Relaxed crystal structures

CdInPS (R3m), relaxed in r2SCAN+rVV10:
{"group": "R3m", "cell": {"a": 4.147, "c": 20.378}, "sites": [["In", "3a", 0, 0, 0], ["S", "3a", 0, 0, 0.1242], ["Cd", "3a", 0, 0, 0.5035], ["P", "3a", 0, 0, 0.6276]]}

ZnInPS (R3m), relaxed in r2SCAN+rVV10:
{"group": "R3m", "cell": {"a": 4.017, "c": 19.47}, "sites": [["In", "3a", 0, 0, 0], ["S", "3a", 0, 0, 0.1303], ["Zn", "3a", 0, 0, 0.502], ["P", "3a", 0, 0, 0.6216]]}

ZnInNS (P3m1), relaxed in r2SCAN+rVV10:
{"group": "P3m1", "cell": {"a": 3.63, "c": 6.05}, "sites": [["In", "1b", "1/3", "2/3", 0], ["S", "1b", "1/3", "2/3", 0.4209], ["Zn", "1c", "2/3", "1/3", 0.5788], ["N", "1c", "2/3", "1/3", 0.906]]}

Zn3InNS3 (R3m), relaxed in r2SCAN+rVV10:
{"group": "R3m", "cell": {"a": 3.707, "c": 36.784}, "sites": [["In", "3a", 0, 0, 0], ["S", "3a", 0, 0, 0.0701], ["Zn", "3a", 0, 0, 0.4265], ["S", "3a", 0, 0, 0.489], ["Zn", "3a", 0, 0, 0.8454], ["S", "3a", 0, 0, 0.9079], ["Zn", "3a", 0, 0, 0.2654], ["N", "3a", 0, 0, 0.3197]]}

ZnInNS (Pmn21), relaxed in r2SCAN+rVV10:
{"group": "Pmn2_1", "cell": {"a": 3.627, "b": 6.353, "c": 5.971}, "sites": [["In", "2a", 0, 0.0492, 0], ["N", "2a", 0, 0.0814, 0.3587], ["Zn", "2a", 0, 0.3819, 0.44], ["S", "2a", 0, 0.4164, 0.8304]]}

ZnInNS (Pmn21), relaxed in r2SCAN+rVV10:
{"group": "Pmn2_1", "cell": {"a": 3.629, "b": 7.301, "c": 5.205}, "sites": [["In", "2a", 0, 0.1029, 0], ["N", "2a", 0, 0.8836, 0.7218], ["S", "2a", 0, 0.3746, 0.6968], ["Zn", "2a", 0, 0.6534, 0.9177]]}

ZnInNS (R3m), relaxed in r2SCAN+rVV10:
{"group": "R3m", "cell": {"a": 3.631, "c": 18.117}, "sites": [["In", "3a", 0, 0, 0], ["S", "3a", 0, 0, 0.1401], ["Zn", "3a", 0, 0, 0.526], ["N", "3a", 0, 0, 0.635]]}

ZnInNS (R3m), relaxed in r2SCAN+rVV10:
{"group": "R3m", "cell": {"a": 3.647, "c": 35.876}, "sites": [["In", "3a", 0, 0, 0], ["N", "3a", 0, 0, 0.0616], ["In", "3a", 0, 0, 0.4101], ["S", "3a", 0, 0, 0.4813], ["Zn", "3a", 0, 0, 0.8399], ["S", "3a", 0, 0, 0.9034], ["Zn", "3a", 0, 0, 0.263], ["N", "3a", 0, 0, 0.3183]]}

ZnInNS (R3m), relaxed in r2SCAN+rVV10:
{"group": "R3m", "cell": {"a": 3.653, "c": 53.592}, "sites": [["In", "3a", 0, 0, 0], ["N", "3a", 0, 0, 0.0413], ["In", "3a", 0, 0, 0.3844], ["N", "3a", 0, 0, 0.4256], ["In", "3a", 0, 0, 0.1024], ["S", "3a", 0, 0, 0.1501], ["Zn", "3a", 0, 0, 0.5003], ["S", "3a", 0, 0, 0.5428], ["Zn", "3a", 0, 0, 0.893], ["S", "3a", 0, 0, 0.9355], ["Zn", "3a", 0, 0, 0.2862], ["N", "3a", 0, 0, 0.3233]]}
